Relaxed structures: P63/mmc V2GaC(0001) on Pna21 MgSiN2(010)

10 cells of V2GaC(0001) on 3 of MgSiN2(010), with [1-100] along [100]; the film is strained by +4.3% and +2.5% in the plane and −2.8% along its normal. The learned potential PET-MAD placed the film on the substrate, for up to three pairs of terminations. DFT then relaxed up to 6 Å on each side of the interface, with the rest of the substrate held and the rest of the film rigid, and the same atoms of each slab alone.

The interface (20 C, 20 Ga, 36 Mg, 72 N, 36 Si and 40 V atoms), relaxed in r2SCAN+rVV10:
224
Lattice="0 5.2609 0 -14.9217 0 0 0 0 44.8" pbc="T T F"
N -14.253 2.891 7.259
N -9.279 2.891 7.259
N -4.306 2.891 7.259
Mg -9.999 4.757 7.414
Mg -5.025 4.757 7.414
Mg -0.051 4.757 7.414
Si -12.716 3.144 7.739
Si -7.742 3.144 7.739
Si -2.768 3.144 7.739
N -12.012 4.677 7.681
N -7.038 4.677 7.681
N -2.064 4.677 7.681
N -12.038 2.048 8.863
N -7.064 2.048 8.863
N -2.09 2.048 8.863
Si -12.505 0.367 9.048
Si -7.532 0.367 9.048
Si -2.558 0.367 9.048
Mg -9.982 2.175 9.031
Mg -5.009 2.175 9.031
Mg -0.035 2.175 9.031
N -14.232 0.256 9.234
N -9.258 0.256 9.234
N -4.284 0.256 9.234
N -11.746 5.019 10.487
N -6.772 5.019 10.487
N -1.798 5.019 10.487
Mg -12.438 3.079 10.686
Mg -7.464 3.079 10.686
Mg -2.49 3.079 10.686
Si -10.015 4.893 10.666
Si -5.041 4.893 10.666
Si -0.067 4.893 10.666
N -14.549 3.203 10.86
N -9.575 3.203 10.86
N -4.601 3.203 10.86
N -14.541 0.576 12.079
N -9.567 0.576 12.079
N -4.593 0.576 12.079
Mg -12.437 0.441 12.294
Mg -7.463 0.441 12.294
Mg -2.489 0.441 12.294
Si -10.012 2.261 12.277
Si -5.038 2.261 12.277
Si -0.065 2.261 12.277
N -11.741 2.373 12.469
N -6.767 2.373 12.469
N -1.793 2.373 12.469
N -14.228 2.888 13.702
N -9.254 2.888 13.702
N -4.28 2.888 13.702
Si -12.499 3 13.894
Si -7.525 3 13.894
Si -2.551 3 13.894
Mg -9.95 4.82 13.877
Mg -4.976 4.82 13.877
Mg -0.003 4.82 13.877
N -12.052 4.688 14.087
N -7.078 4.688 14.087
N -2.104 4.688 14.087
N -12.052 2.057 15.307
N -7.078 2.057 15.307
N -2.104 2.057 15.307
Si -12.499 0.37 15.5
Si -7.525 0.37 15.5
Si -2.551 0.37 15.5
Mg -9.95 2.189 15.516
Mg -4.976 2.189 15.516
Mg -0.003 2.189 15.516
N -14.228 0.257 15.692
N -9.254 0.257 15.692
N -4.28 0.257 15.692
N -11.741 5.004 16.924
N -6.767 5.004 16.924
N -1.793 5.004 16.924
Mg -12.437 3.072 17.1
Mg -7.463 3.072 17.1
Mg -2.489 3.072 17.1
Si -10.012 4.891 17.117
Si -5.038 4.891 17.117
Si -0.065 4.891 17.117
N -14.539 3.204 17.31
N -9.565 3.204 17.31
N -4.591 3.204 17.31
N -14.539 0.573 18.529
N -9.565 0.573 18.529
N -4.591 0.573 18.529
Mg -12.437 0.441 18.739
Mg -7.463 0.441 18.739
Mg -2.489 0.441 18.739
Si -10.012 2.261 18.722
Si -5.038 2.261 18.722
Si -0.065 2.261 18.722
N -11.741 2.373 18.915
N -6.767 2.373 18.915
N -1.793 2.373 18.915
N -14.228 2.888 20.147
N -9.254 2.888 20.147
N -4.28 2.888 20.147
Si -7.529 3.01 20.318
Mg -14.91 4.826 20.349
Mg -9.966 4.807 20.316
Mg -4.976 4.826 20.308
Si -12.506 2.998 20.357
Si -2.539 3 20.353
N -7.092 4.695 20.466
N -2.087 4.689 20.532
N -12.063 4.69 20.559
N -7.084 2.064 21.72
N -12.091 2.066 21.804
N -2.058 2.066 21.768
Si -7.544 0.38 21.862
Si -2.527 0.382 21.933
Mg -9.989 2.163 21.938
Si -12.496 0.358 21.992
Mg -14.868 2.197 22.005
Mg -4.976 2.223 21.961
N -9.264 0.243 22.117
N -4.256 0.317 22.089
N -14.22 0.227 22.207
N -6.756 4.939 23.19
Si -5.062 4.914 23.45
N -11.686 5.026 23.421
N -1.808 5.01 23.384
Mg -7.557 3.113 23.455
Si -9.938 4.89 23.605
Si -0.09 4.906 23.648
Mg -12.322 3.045 23.737
Mg -2.408 3.026 23.656
N -9.636 3.164 23.722
N -4.488 3.296 23.687
N -14.603 3.206 23.847
N -9.255 0.549 24.938
N -4.855 0.675 24.868
Mg -2.836 0.319 25.044
Mg -7.126 0.518 24.968
N -14.518 0.619 25.013
Mg -12.513 0.39 25.147
Si -5.04 2.43 25.111
Si -9.787 2.183 25.176
N -6.779 2.594 25.213
Si -0.113 2.247 25.264
N -1.94 2.191 25.723
N -11.487 2.191 25.798
V -6.834 3.142 27.01
V -5.23 0.482 27.108
V -3.649 3.13 27.143
V -8.486 0.505 27.201
V -12.747 3.137 27.218
V -14.342 0.479 27.268
V -9.959 3.122 27.327
V -0.907 3.147 27.332
V -11.324 0.632 27.39
V -2.237 0.62 27.434
C -6.841 1.369 28.049
C -5.305 4.021 28.109
C -3.833 1.419 28.23
C -8.336 4.022 28.162
C -12.853 1.41 28.303
C -14.284 4.044 28.308
C -11.369 4.077 28.342
C -9.815 1.447 28.366
C -0.791 1.456 28.412
C -2.332 4.089 28.368
V -8.242 2.304 29.244
V -5.371 2.297 29.18
V -6.819 4.919 29.206
V -9.8 4.918 29.342
V -3.882 4.907 29.293
V -14.255 2.33 29.377
V -11.349 2.322 29.407
V -2.374 2.337 29.4
V -12.818 4.935 29.379
V -0.834 4.933 29.421
Ga -8.276 0.551 31.345
Ga -5.376 0.575 31.331
Ga -6.805 3.189 31.334
Ga -11.293 0.54 31.399
Ga -2.393 0.54 31.389
Ga -14.274 0.573 31.418
Ga -12.799 3.208 31.423
Ga -9.763 3.181 31.377
Ga -3.919 3.183 31.366
Ga -0.862 3.187 31.418
V -14.29 2.3 33.42
V -11.306 2.3 33.42
V -8.322 2.3 33.42
V -5.337 2.3 33.42
V -2.353 2.3 33.42
V -12.798 4.931 33.42
V -9.814 4.931 33.42
V -6.83 4.931 33.42
V -3.845 4.931 33.42
V -0.861 4.931 33.42
C -12.799 1.421 34.475
C -9.815 1.421 34.475
C -6.83 1.421 34.475
C -3.846 1.421 34.475
C -0.862 1.421 34.475
C -14.291 4.051 34.475
C -11.307 4.051 34.475
C -8.322 4.051 34.475
C -5.338 4.051 34.475
C -2.354 4.051 34.475
V -14.289 0.542 35.528
V -11.305 0.542 35.528
V -8.32 0.542 35.528
V -5.336 0.542 35.528
V -2.352 0.542 35.528
V -12.797 3.172 35.528
V -9.813 3.172 35.528
V -6.828 3.172 35.528
V -3.844 3.172 35.528
V -0.86 3.172 35.528
Ga -14.285 2.291 37.558
Ga -11.301 2.291 37.558
Ga -8.316 2.291 37.558
Ga -5.332 2.291 37.558
Ga -2.348 2.291 37.558
Ga -12.793 4.922 37.558
Ga -9.809 4.922 37.558
Ga -6.824 4.922 37.558
Ga -3.84 4.922 37.558
Ga -0.856 4.922 37.558

The strained slab of P63/mmc V2GaC(0001) alone (20 C, 20 Ga and 40 V atoms), relaxed in r2SCAN+rVV10:
80
Lattice="0 5.2609 0 -14.9217 0 0 0 0 24" pbc="T T F"
V -14.283 0.576 6.868
V -11.298 0.576 6.868
V -8.314 0.576 6.868
V -5.33 0.576 6.868
V -2.345 0.576 6.868
V -12.79 3.207 6.868
V -9.806 3.207 6.868
V -6.822 3.207 6.868
V -3.837 3.207 6.868
V -0.853 3.207 6.868
C -12.79 1.459 7.835
C -9.806 1.459 7.835
C -6.822 1.459 7.835
C -3.837 1.459 7.835
C -0.853 1.459 7.835
C -14.283 4.09 7.835
C -11.298 4.09 7.835
C -8.314 4.09 7.835
C -5.33 4.09 7.835
C -2.345 4.09 7.835
V -14.283 2.339 8.917
V -11.298 2.339 8.917
V -8.314 2.339 8.917
V -5.33 2.339 8.917
V -2.345 2.339 8.917
V -12.79 4.97 8.917
V -9.806 4.97 8.917
V -6.822 4.97 8.917
V -3.837 4.97 8.917
V -0.853 4.97 8.917
Ga -14.283 0.59 10.975
Ga -11.298 0.59 10.975
Ga -8.314 0.59 10.975
Ga -5.33 0.59 10.975
Ga -2.345 0.59 10.975
Ga -12.79 3.221 10.975
Ga -9.806 3.221 10.975
Ga -6.822 3.221 10.975
Ga -3.837 3.221 10.975
Ga -0.853 3.221 10.975
V -14.282 2.334 13.011
V -11.298 2.334 13.011
V -8.314 2.334 13.011
V -5.329 2.334 13.011
V -2.345 2.334 13.011
V -12.79 4.964 13.011
V -9.806 4.964 13.011
V -6.822 4.964 13.011
V -3.837 4.964 13.011
V -0.853 4.964 13.011
C -12.791 1.454 14.066
C -9.807 1.454 14.066
C -6.822 1.454 14.066
C -3.838 1.454 14.066
C -0.854 1.454 14.066
C -14.283 4.085 14.066
C -11.299 4.085 14.066
C -8.314 4.085 14.066
C -5.33 4.085 14.066
C -2.346 4.085 14.066
V -14.281 0.575 15.118
V -11.297 0.575 15.118
V -8.312 0.575 15.118
V -5.328 0.575 15.118
V -2.344 0.575 15.118
V -12.789 3.206 15.118
V -9.805 3.206 15.118
V -6.82 3.206 15.118
V -3.836 3.206 15.118
V -0.852 3.206 15.118
Ga -14.277 2.325 17.148
Ga -11.293 2.325 17.148
Ga -8.309 2.325 17.148
Ga -5.324 2.325 17.148
Ga -2.34 2.325 17.148
Ga -12.785 4.955 17.148
Ga -9.801 4.955 17.148
Ga -6.816 4.955 17.148
Ga -3.832 4.955 17.148
Ga -0.848 4.955 17.148

The interface (20 C, 20 Ga, 36 Mg, 72 N, 36 Si and 40 V atoms), relaxed in r2SCAN+rVV10:
224
Lattice="0 5.2609 0 -14.9217 0 0 0 0 44.8" pbc="T T F"
N -12.028 2.103 7.248
N -7.054 2.103 7.248
N -2.08 2.103 7.248
Mg -10.006 2.171 7.405
Mg -5.032 2.171 7.405
Mg -0.058 2.171 7.405
N -14.2 0.272 7.644
N -9.226 0.272 7.644
N -4.252 0.272 7.644
Si -12.575 0.647 7.741
Si -7.601 0.647 7.741
Si -2.627 0.647 7.741
N -11.72 4.99 8.872
N -6.746 4.99 8.872
N -1.772 4.99 8.872
Mg -12.447 3.116 8.982
Mg -7.473 3.116 8.982
Mg -2.499 3.116 8.982
Si -9.989 4.886 9.044
Si -5.016 4.886 9.044
Si -0.042 4.886 9.044
N -14.544 3.203 9.225
N -9.571 3.203 9.225
N -4.597 3.203 9.225
N -14.539 0.575 10.464
N -9.565 0.575 10.464
N -4.591 0.575 10.464
Si -10.015 2.266 10.642
Si -5.042 2.266 10.642
Si -0.068 2.266 10.642
Mg -12.431 0.452 10.706
Mg -7.457 0.452 10.706
Mg -2.483 0.452 10.706
N -11.742 2.385 10.835
N -6.768 2.385 10.835
N -1.794 2.385 10.835
N -14.225 2.888 12.069
N -9.251 2.888 12.069
N -4.277 2.888 12.069
Mg -9.95 4.82 12.247
Mg -4.976 4.82 12.247
Mg -0.003 4.82 12.247
Si -12.499 3 12.264
Si -7.525 3 12.264
Si -2.551 3 12.264
N -12.052 4.688 12.457
N -7.078 4.688 12.457
N -2.104 4.688 12.457
N -12.052 2.057 13.677
N -7.078 2.057 13.677
N -2.104 2.057 13.677
Si -12.499 0.37 13.869
Si -7.525 0.37 13.869
Si -2.551 0.37 13.869
Mg -9.95 2.189 13.886
Mg -4.976 2.189 13.886
Mg -0.003 2.189 13.886
N -14.228 0.257 14.062
N -9.254 0.257 14.062
N -4.28 0.257 14.062
N -11.741 5.004 15.294
N -6.767 5.004 15.294
N -1.793 5.004 15.294
Mg -12.437 3.072 15.47
Mg -7.463 3.072 15.47
Mg -2.489 3.072 15.47
Si -10.012 4.891 15.487
Si -5.038 4.891 15.487
Si -0.065 4.891 15.487
N -14.539 3.204 15.679
N -9.565 3.204 15.679
N -4.591 3.204 15.679
N -14.539 0.573 16.899
N -9.565 0.573 16.899
N -4.591 0.573 16.899
Mg -12.437 0.441 17.109
Mg -7.463 0.441 17.109
Mg -2.489 0.441 17.109
Si -10.012 2.261 17.092
Si -5.038 2.261 17.092
Si -0.065 2.261 17.092
N -11.741 2.373 17.284
N -6.767 2.373 17.284
N -1.793 2.373 17.284
N -14.228 2.888 18.517
N -9.254 2.888 18.517
N -4.28 2.888 18.517
Si -12.499 3 18.709
Si -7.525 3 18.709
Si -2.551 3 18.709
Mg -9.95 4.82 18.692
Mg -4.976 4.82 18.692
Mg -0.003 4.82 18.692
N -12.052 4.688 18.902
N -7.078 4.688 18.902
N -2.104 4.688 18.902
N -12.052 2.057 20.122
N -7.078 2.057 20.122
N -2.104 2.057 20.122
Si -12.488 0.375 20.322
Si -7.532 0.364 20.332
Si -2.551 0.372 20.3
Mg -14.918 2.189 20.311
Mg -9.949 2.198 20.345
Mg -4.986 2.179 20.341
N -4.285 0.238 20.512
N -14.215 0.271 20.467
N -9.26 0.258 20.527
N -1.767 4.995 21.692
N -11.742 5.04 21.786
N -6.796 4.998 21.779
Mg -12.406 3.079 21.915
Mg -2.53 3.112 21.852
Si -5.067 4.872 21.929
Si -0.036 4.894 21.877
Mg -7.468 3.038 21.96
Si -10.009 4.913 21.968
N -14.49 3.223 22.053
N -9.584 3.213 22.169
N -4.614 3.191 22.166
N -14.495 0.602 23.261
N -4.611 0.554 23.316
Mg -2.51 0.499 23.419
N -9.555 0.6 23.394
Si -0.069 2.271 23.424
Si -5.005 2.229 23.604
Si -10.019 2.292 23.607
N -1.779 2.35 23.556
Mg -12.46 0.445 23.675
Mg -7.358 0.385 23.745
N -11.766 2.416 23.785
N -6.739 2.361 23.801
N -14.386 2.962 24.868
N -4.116 2.758 24.991
N -9.221 2.995 24.981
Si -2.383 2.998 25.028
Mg -4.535 4.742 25.046
Mg -0.126 4.905 24.975
N -2.193 4.745 25.141
Mg -9.972 4.86 25.135
Si -12.676 2.984 25.163
Si -7.502 2.977 25.232
N -6.742 4.569 25.782
N -12.3 4.674 25.775
V -2.111 0.12 27.023
V -0.474 2.818 27.043
V -9.482 2.821 27.217
V -3.686 2.783 27.183
V -13.769 0.209 27.281
V -7.956 0.202 27.275
V -11.072 0.233 27.362
V -5.233 0.19 27.386
V -12.391 2.933 27.441
V -6.531 2.937 27.388
C -0.543 1.073 28.076
C -2.051 3.663 28.077
C -3.577 1.051 28.167
C -9.507 1.127 28.312
C -13.977 3.746 28.267
C -8.045 3.737 28.345
C -12.469 1.146 28.402
C -6.592 1.137 28.385
C -10.909 3.771 28.388
C -5.022 3.754 28.377
V -2.034 1.946 29.177
V -0.602 4.61 29.195
V -14.053 1.992 29.303
V -3.47 4.603 29.265
V -10.96 2.002 29.421
V -8.049 1.986 29.401
V -5.004 1.981 29.364
V -12.494 4.642 29.45
V -9.475 4.65 29.384
V -6.545 4.617 29.456
Ga -0.6 2.884 31.349
Ga -14.066 0.247 31.381
Ga -4.967 0.236 31.402
Ga -2.023 0.249 31.35
Ga -10.979 0.256 31.436
Ga -8.025 0.266 31.445
Ga -12.532 2.849 31.412
Ga -6.508 2.848 31.425
Ga -9.501 2.901 31.435
Ga -3.483 2.859 31.365
V -13.982 1.99 33.439
V -10.998 1.99 33.439
V -8.013 1.99 33.439
V -5.029 1.99 33.439
V -2.045 1.99 33.439
V -12.49 4.62 33.439
V -9.506 4.62 33.439
V -6.521 4.62 33.439
V -3.537 4.62 33.439
V -0.553 4.62 33.439
C -12.491 1.11 34.494
C -9.506 1.11 34.494
C -6.522 1.11 34.494
C -3.538 1.11 34.494
C -0.553 1.11 34.494
C -13.983 3.741 34.494
C -10.998 3.741 34.494
C -8.014 3.741 34.494
C -5.03 3.741 34.494
C -2.046 3.741 34.494
V -13.981 0.231 35.546
V -10.996 0.231 35.546
V -8.012 0.231 35.546
V -5.028 0.231 35.546
V -2.043 0.231 35.546
V -12.489 2.861 35.546
V -9.504 2.861 35.546
V -6.52 2.861 35.546
V -3.536 2.861 35.546
V -0.551 2.861 35.546
Ga -13.977 1.98 37.577
Ga -10.993 1.98 37.577
Ga -8.008 1.98 37.577
Ga -5.024 1.98 37.577
Ga -2.039 1.98 37.577
Ga -12.485 4.611 37.577
Ga -9.5 4.611 37.577
Ga -6.516 4.611 37.577
Ga -3.532 4.611 37.577
Ga -0.547 4.611 37.577
